Relaxed surfaces of YSi2 (P6/mmm)

Miller indices refer to the conventional cell with roughly a = 4.0 Å, c = 3.9 Å. A slab's termination, or an adsorbate's site, needn't be the most stable one. Unless it was free, the lattice is the bulk crystal's, which may come from another functional.

A (10-11) slab (12 Si and 6 Y atoms), relaxed in LDA:
18
Lattice="4.034 0 0 2.017 5.2076 0 0 0 29.1174" pbc="T T F"
Si 2.017 0.651 7.592
Y 4.034 2.706 8.257
Si 2.017 4.846 8.258
Si 2.017 3.554 10.269
Y 2.017 0.497 10.693
Si 4.034 2.701 11.096
Si 4.034 1.177 12.858
Y 2.017 3.373 13.268
Si 2.017 0.37 13.68
Si 4.034 4.055 15.438
Y 4.034 1.052 15.85
Si 2.017 3.248 16.259
Si 2.017 1.724 18.022
Y 4.034 3.927 18.425
Si 4.034 0.871 18.848
Y 2.017 1.719 20.86
Si 2.017 4.786 20.86
Si 4.034 3.774 21.525

A (11-20) slab (16 Si and 8 Y atoms), relaxed in LDA:
24
Lattice="3.8619 0 0 0 6.9871 0 0 0 29.419" pbc="T T F"
Si 1.931 1.206 7.665
Si 1.931 5.781 7.665
Y 0 3.494 7.941
Si 1.931 2.304 9.733
Si 1.931 4.683 9.733
Y 0 0 9.758
Si 1.931 1.158 11.739
Si 1.931 5.829 11.739
Y 0 3.494 11.756
Y 0 0 13.708
Si 1.931 2.341 13.725
Si 1.931 4.646 13.725
Si 1.931 1.152 15.694
Y 0 3.494 15.711
Si 1.931 5.835 15.694
Y 0 0 17.663
Si 1.931 2.335 17.68
Si 1.931 4.652 17.68
Si 1.931 1.189 19.686
Y 0 3.494 19.661
Si 1.931 5.798 19.686
Y 0 0 21.478
Si 1.931 2.288 21.754
Si 1.931 4.699 21.754

A (21-30) slab (20 Si and 10 Y atoms), relaxed in LDA:
30
Lattice="3.8619 0 0 0 10.6729 0 0 0 28.0642" pbc="T T F"
Si 1.931 9.705 7.826
Y 0 7.57 8.415
Si 1.931 5.312 8.543
Si 1.931 2.985 8.916
Y 0 0.673 9.443
Si 1.931 9.05 9.997
Si 1.931 6.721 10.412
Y 0 4.511 10.825
Si 1.931 2.31 11.119
Si 1.931 0.041 11.602
Y 0 8.341 12.162
Si 1.931 6.062 12.625
Si 1.931 3.768 12.928
Y 0 1.534 13.328
Si 1.931 9.896 13.753
Si 1.931 7.639 14.311
Y 0 5.327 14.737
Si 1.931 3.093 15.137
Si 1.931 0.799 15.439
Y 0 9.193 15.903
Si 1.931 6.821 16.463
Si 1.931 4.552 16.946
Y 0 2.35 17.239
Si 1.931 0.141 17.652
Si 1.931 8.485 18.067
Y 0 6.188 18.621
Si 1.931 3.876 19.149
Si 1.931 1.549 19.522
Y 0 9.964 19.649
Si 1.931 7.829 20.238

A (11-22) slab (40 Si and 20 Y atoms), relaxed in LDA:
60
Lattice="5.5846 0 0 0 13.9742 0 0 0 29.2481" pbc="T T F"
Si 0.005 1.16 7.693
Si 0.005 12.814 7.693
Y 2.705 0 7.942
Si 4.024 2.373 8.921
Si 4.237 4.695 8.91
Si 4.237 9.279 8.91
Si 4.024 11.601 8.921
Y 1.285 3.384 9.218
Y 1.285 10.591 9.218
Si 2.651 5.819 10.186
Si 2.651 8.155 10.186
Y 5.444 6.987 10.483
Y 5.522 0 10.55
Si 2.754 1.176 10.554
Si 2.754 12.798 10.554
Si 1.352 4.715 11.807
Si 1.352 9.259 11.807
Si 1.26 2.383 11.892
Y 4.072 3.528 11.861
Y 4.072 10.446 11.861
Si 1.26 11.592 11.892
Si 5.445 5.832 13.196
Y 2.639 6.987 13.24
Si 5.445 8.142 13.196
Y 2.629 0 13.275
Si 5.428 1.166 13.267
Si 5.428 12.808 13.267
Si 4.006 2.378 14.624
Y 1.214 3.543 14.624
Si 4.006 4.69 14.624
Si 4.006 9.284 14.624
Y 1.214 10.431 14.624
Si 4.006 11.597 14.624
Y 5.383 0 15.973
Si 2.584 1.166 15.981
Y 5.373 6.987 16.008
Si 2.584 12.808 15.981
Si 2.567 5.832 16.052
Si 2.567 8.142 16.052
Si 1.168 2.383 17.356
Y 3.939 3.528 17.387
Si 1.075 4.715 17.441
Si 1.075 9.259 17.441
Y 3.939 10.446 17.387
Si 1.168 11.592 17.356
Y 2.49 0 18.698
Si 5.258 1.176 18.694
Si 5.258 12.798 18.694
Y 2.568 6.987 18.765
Si 5.361 5.819 19.062
Si 5.361 8.155 19.062
Y 1.142 3.384 20.03
Y 1.142 10.591 20.03
Si 3.988 2.373 20.327
Si 3.774 4.695 20.338
Si 3.774 9.279 20.338
Si 3.988 11.601 20.327
Y 5.307 0 21.306
Si 2.422 1.16 21.555
Si 2.422 12.814 21.555
